Relaxed structures: amorphous Ta65Zr27La8 oxide

A learned potential made each cell by melting and quenching, and DFT then relaxed it at 0 K.

A cell of the glass, with its volume free (La2O69Ta20Zr8), relaxed in r2SCAN+rVV10:
99
Lattice="10.9564 0 0 0 10.9564 0 0 0 10.9564" pbc="T T T"
O 3.496 6.21 0.019
O 10.2 7.9 0.018
Zr 1.741 2.964 0.146
Ta 10.044 5.748 0.112
O 7.787 9.182 0.109
Ta 2.014 7.347 0.18
Ta 4.46 0.653 0.466
O 5.488 4.172 0.599
O 10.148 10.695 0.557
O 10.907 3.962 0.709
Ta 7.27 3.052 0.774
Ta 6.278 8.363 0.853
O 6.169 1.576 1.282
O 2.524 8.707 1.347
O 0.854 6.459 1.415
O 6.084 6.503 1.411
O 2.754 4.066 1.482
Ta 9.177 9.392 1.608
O 8.898 2.414 1.706
Ta 4.281 5.151 1.67
O 5.233 9.684 1.666
O 0.984 1.831 1.805
O 9.338 6.132 1.834
O 3.781 0.773 2.293
O 7.342 4.31 2.328
O 7.677 8.09 2.365
Ta 10.454 2.987 2.553
O 3.85 6.766 2.71
O 10.47 8.638 2.719
O 8.399 10.642 2.679
Ta 7.558 6.092 2.789
O 0.441 4.572 3.112
Zr 3.316 8.546 3.204
O 4.79 4.27 3.269
Zr 10.928 6.708 3.337
Zr 2.229 1.243 3.44
La 6.35 0.003 3.741
O 1.993 10.358 4.136
O 0.53 2.292 4.161
O 9.223 3.254 4.154
O 8.966 6.175 4.186
O 6.296 6.262 4.233
O 1.681 7.841 4.167
O 5.033 8.885 4.348
O 2.827 5.031 4.697
O 2.829 2.464 4.911
Ta 1.286 4.043 4.893
Ta 4.752 4.866 5.098
O 0.201 5.608 5.209
O 10.359 7.955 5.172
O 6.465 3.726 5.254
Ta 0.743 9.323 5.262
O 4.795 0.727 5.379
O 7.386 9.386 5.394
O 10.239 10.55 5.538
O 7.931 1.118 5.606
Ta 6.099 7.775 5.599
Ta 8.12 3.054 5.668
O 4.601 6.531 5.941
Ta 9.491 6.494 6.108
O 7.692 6.925 6.298
Ta 3.924 1.815 6.563
O 4.196 3.813 6.63
O 9.004 4.663 6.597
Ta 8.635 10.29 6.576
O 1.11 3.748 6.767
O 1.411 9.299 6.931
O 5.756 8.16 7.395
O 2.466 1.058 7.474
O 0.006 6.441 7.535
O 9.284 8.696 7.451
O 7.886 2.814 7.614
O 6.869 10.446 7.763
O 5.178 1.883 7.995
O 9.069 0.512 8.145
O 3.835 9.858 8.063
Ta 0.666 4.72 8.33
O 6.358 5.38 8.417
Ta 5.466 9.457 8.701
Zr 7.097 1.325 8.753
Zr 8.034 4.577 8.789
Zr 2.03 10.48 8.783
O 10.235 3.812 8.984
Zr 10.596 7.979 8.995
O 10.928 10.061 9.08
La 4.653 4.177 9.168
O 2.135 4.026 9.348
O 9.145 6.337 9.371
O 1.739 8.353 9.518
O 0.82 1.455 9.85
O 6.698 3.113 9.801
Ta 10.087 0.649 9.891
O 0.723 6.081 9.901
O 5.753 0.07 10.015
O 5.371 8.203 10.145
O 8.428 1.549 10.364
O 3.094 10.664 10.527
O 3.714 2.226 10.746
O 8.447 4.548 10.887

A cell of the glass, with its volume free (La2O69Ta20Zr8), relaxed in r2SCAN+rVV10:
99
Lattice="11.0907 0 0 0 11.0907 0 0 0 11.0907" pbc="T T T"
O 5.309 2.565 0.003
O 8.597 7.726 0.266
Ta 6.652 7.365 0.593
O 9.838 10.434 0.649
O 6.874 0.252 0.708
O 1.115 3.447 0.863
O 9.657 4.982 0.865
O 3.902 4.669 1.226
O 5.078 7.223 1.637
O 7.078 8.97 1.728
La 2.997 0.301 1.786
Ta 5.088 3.134 1.759
O 10.579 7.66 1.795
O 7.065 3.463 1.896
O 1.322 5.93 1.95
Zr 9.118 9.118 1.98
Ta 2.254 4.286 2.072
Ta 8.343 4.731 2.172
O 4.77 9.876 2.229
O 0.749 0.612 2.31
O 3.277 2.536 2.262
O 7.468 6.353 2.365
O 2.411 8.673 2.416
Ta 6.494 10.83 2.502
O 5.491 1.379 2.61
Ta 4.148 8.203 3.047
O 8.4 10.893 2.976
Zr 0.965 7.513 3.155
O 5.096 4.325 3.502
O 0.013 9.375 3.712
O 3.324 6.504 3.813
O 8.804 8.367 3.905
Ta 0.615 0.042 4.025
O 1.766 4.024 3.954
O 8.755 4.763 4
O 2.449 0.515 4.318
O 5.664 7.35 4.287
O 6.408 10.132 4.356
Zr 7.68 6.948 4.555
O 3.875 9.126 4.694
Ta 4.771 5.543 4.779
O 0.729 6.433 4.949
O 10.428 1.02 5.005
La 8.543 10.437 5.343
O 4.588 0.85 5.415
O 6.608 2.841 5.568
Ta 1.243 4.806 5.593
O 6.535 5.392 5.609
O 10.667 3.958 5.861
Zr 5.396 9.321 5.94
Zr 8.26 4.112 6.008
O 3.514 4.67 5.965
O 1.24 10.363 5.971
O 8.98 6.243 6.143
O 7.38 8.344 6.184
Ta 2.861 0.612 6.268
O 1.536 2.114 6.399
O 8.812 2.26 6.57
Ta 5.814 1.631 6.684
Ta 10.682 2.083 6.84
O 6.695 11.06 6.802
O 4.818 7.486 7.007
O 9.779 8.99 7.035
O 4.004 10.238 7.146
O 3.932 2.101 7.358
O 1.694 5.169 7.521
Ta 8.661 7.401 7.579
Ta 0.412 9.702 7.591
O 1.237 7.981 7.672
O 10.524 0.421 7.79
Zr 3.493 4.033 7.988
O 8.223 4.607 8.03
O 2.029 10.998 8.19
O 6.264 2.523 8.408
O 10.809 3.107 8.413
O 5.354 4.926 8.397
O 7.026 7.024 8.407
Ta 5.07 6.947 8.74
Ta 1.741 6.74 9.037
O 9.798 7.006 9.012
O 3.413 8.215 9.122
Ta 3.482 10.163 9.198
O 3.418 5.825 9.315
O 8.345 0.183 9.431
O 2.408 3.083 9.429
Ta 7.028 4.177 9.361
O 5.094 11.076 9.434
O 0.011 9.683 9.461
O 0.555 5.27 9.915
Ta 10.077 0.061 10.076
Zr 6.658 1.128 10.104
Ta 0.713 3.331 10.055
O 5.708 8.082 10.219
O 7.898 2.889 10.324
O 11.004 1.627 10.494
O 1.106 7.577 10.535
O 6.801 5.571 10.77
O 2.676 10.553 10.781
Zr 10.388 6.7 11.036

A cell of the glass, with its volume free (La2O71Ta20Zr9), relaxed in r2SCAN+rVV10:
102
Lattice="11.1983 0 0 0 11.1983 0 0 0 11.1983" pbc="T T T"
O 6.916 3.992 0.033
O 8.019 1.592 0.121
O 6.837 6.475 0.202
O 9.85 6.34 0.434
O 4.155 6.68 0.381
Ta 0.201 7.591 0.499
O 2.836 0.193 0.719
O 0.054 9.582 0.66
O 9.438 3.871 1.105
O 4.005 4.313 1.058
Ta 9.416 1.975 1.294
O 2.114 8.276 1.365
Zr 5.975 5.051 1.507
O 5.257 8.756 1.559
La 3.646 2.155 1.95
O 9.867 0.135 2.079
O 0.046 2.342 2.147
Ta 3.674 7.501 2.081
Zr 9.87 5.519 2.38
O 11.035 7.254 2.411
O 5.245 0.421 2.497
O 5.989 3.171 2.479
La 1.274 10.397 2.512
O 7.778 5.457 2.554
O 2.603 6.09 2.831
O 5.326 6.415 2.94
O 8.41 1.947 3.038
Ta 5.646 9.838 3.218
O 2 1.242 3.444
O 0.299 4.559 3.428
O 3.753 8.947 3.456
Ta 6.487 1.82 3.681
O 6.841 8.426 3.654
O 7.215 11.044 3.678
Ta 0.685 2.594 3.839
Ta 9.127 11.182 3.843
O 9.638 9.413 3.961
Ta 7.21 6.552 4.127
O 9.235 6.632 4.105
O 2.457 3.584 4.162
O 1.1 8.856 4.221
O 10.758 1.032 4.405
O 4.622 2.068 4.424
Ta 2.02 5.507 4.523
Ta 10.747 7.955 4.68
O 6.535 5.061 4.995
O 5.086 10.12 5.039
O 3.159 6.965 5.229
O 7.045 2.422 5.321
O 0.524 6.314 5.252
Ta 3.788 8.782 5.523
O 8.793 0.377 5.777
Ta 3.648 2.871 5.821
O 11.148 3.075 5.783
O 7.569 7.264 5.955
O 2.993 4.741 6.198
Ta 10.268 1.328 6.419
O 2.474 1.624 6.436
O 10.607 8.459 6.458
O 2.571 9.735 6.47
O 8.904 4.329 6.642
Zr 6.902 3.933 6.765
O 4.927 7.965 6.759
O 0.21 0.032 6.879
O 4.993 3.04 7.055
O 5.898 5.661 7.351
Ta 10.56 4.279 7.488
Zr 3.879 6.175 7.52
Zr 2.112 0.059 7.717
Ta 6.845 7.398 7.655
O 10.958 6.03 7.788
O 7.062 9.356 7.799
O 2.344 7.266 8.002
O 10.131 2.221 8.079
Zr 0.493 7.915 8.092
O 1.106 3.593 8.257
O 7.248 1.102 8.456
O 3.772 0.337 8.783
O 7.342 3.824 8.841
O 8.08 6.587 8.823
O 1.216 9.778 8.876
O 5.358 7.333 9.113
Ta 7.5 10.569 9.138
O 3.641 5.02 9.246
O 1.142 1.065 9.311
O 9.37 10.562 9.29
O 10.112 4.181 9.532
Ta 0.384 2.778 9.784
O 10.843 8.082 9.909
Zr 6.573 2.266 10.086
Zr 11.116 10.65 10.151
Zr 8.305 5.163 10.271
O 6.15 0.089 10.42
O 7.23 9.06 10.481
O 4.347 9.37 10.485
Ta 4.198 0.053 10.554
Ta 5.744 8.025 10.818
O 4.683 1.988 10.911
Ta 2.9 5.063 10.904
O 10.613 1.437 10.963
O 1.709 3.511 10.97
O 1.457 6.276 11.045

A cell of the glass, with its volume free (La2O69Ta20Zr8), relaxed in r2SCAN+rVV10:
99
Lattice="10.9925 0 0 0 10.9925 0 0 0 10.9925" pbc="T T T"
Ta 7.486 9.141 0.378
O 8.629 10.653 0.51
Zr 1.356 3.969 0.625
O 3.017 5.205 0.649
O 9.252 5.803 0.64
O 6.165 4.669 0.902
O 4.099 0.032 0.962
O 1.594 7.643 0.971
O 9.084 2.246 1.139
O 4.245 3.16 1.173
O 6.475 1.61 1.388
Zr 2.129 0.722 1.471
O 7.294 7.582 1.479
O 4.581 7.061 1.616
Zr 10.715 7.002 1.65
Zr 7.736 5.579 1.834
Ta 4.484 4.878 2.056
O 6.516 9.907 2.079
O 0.564 5.072 2.243
Ta 5.269 0.334 2.492
O 0.756 1.815 2.524
O 10.239 8.843 2.485
Ta 7.987 2.157 2.684
O 1.738 10.151 2.791
O 3.608 1.393 2.95
O 8.024 3.939 3.095
O 9.165 6.443 3.141
Zr 5.673 8.117 3.128
O 3.095 5.607 3.297
O 5.894 5.863 3.328
O 0.94 7.265 3.549
O 9.3 1.359 3.682
O 4.586 3.751 3.705
O 4.714 9.956 3.734
Ta 0.549 9.158 3.801
O 6.472 1.378 3.869
Ta 1.251 5.392 4.092
O 1.662 3.493 4.203
Ta 0.185 1.51 4.335
O 7.331 8.162 4.335
Ta 3.274 2.38 4.597
Ta 8.794 7.168 4.811
O 4.596 7.604 4.817
O 10.752 10.664 4.818
Zr 4.433 5.614 5.002
O 1.953 1.091 5.07
O 10.58 5.33 5.078
O 10.139 8.354 5.28
O 4.513 1.187 5.498
O 10.51 2.734 5.566
O 2.315 6.017 5.66
O 1.591 9.112 5.686
O 7.778 2.982 5.849
Ta 6.376 1.688 5.953
O 3.602 3.726 5.978
O 8.192 5.819 5.979
Ta 9.314 4.145 6.092
La 3.901 9.743 6.051
O 7.002 0.047 6.468
Ta 0.026 9.582 6.843
O 5.245 5.402 6.915
O 0.428 0.418 7.195
O 6.738 8.057 7.229
O 9.146 9.615 7.265
O 5.499 2.522 7.383
O 0.251 7.423 7.403
O 3.496 7.914 7.411
Ta 2.062 6.799 7.508
O 9.8 4.283 7.793
Ta 3.84 3.578 7.911
Ta 7.415 9.772 8.016
O 2.705 5.12 8.143
Ta 6.112 6.538 8.155
O 5.385 10.033 8.238
O 2.507 2.391 8.289
O 0.612 9.559 8.721
O 2.954 10.862 8.655
O 7.533 5.711 8.889
Zr 1.208 0.894 9.019
O 7.683 0.26 9.162
La 9.772 6.162 9.256
O 4.856 4.036 9.504
O 1.818 7.197 9.466
O 10.281 1.495 9.598
O 5.001 6.899 9.598
O 7.929 8.587 9.57
Ta 4.402 10.508 9.806
O 4.978 1.343 9.989
O 7.448 2.777 10.135
O 0.387 4.796 10.298
Ta 1.089 8.809 10.442
Ta 8.686 1.326 10.459
O 3.184 9.072 10.51
O 5.801 9.451 10.723
Ta 5.649 2.914 10.795
O 10.362 8.076 10.836
O 1.808 2.102 10.948
Zr 3.513 7.09 10.917
O 1.133 10.66 10.983
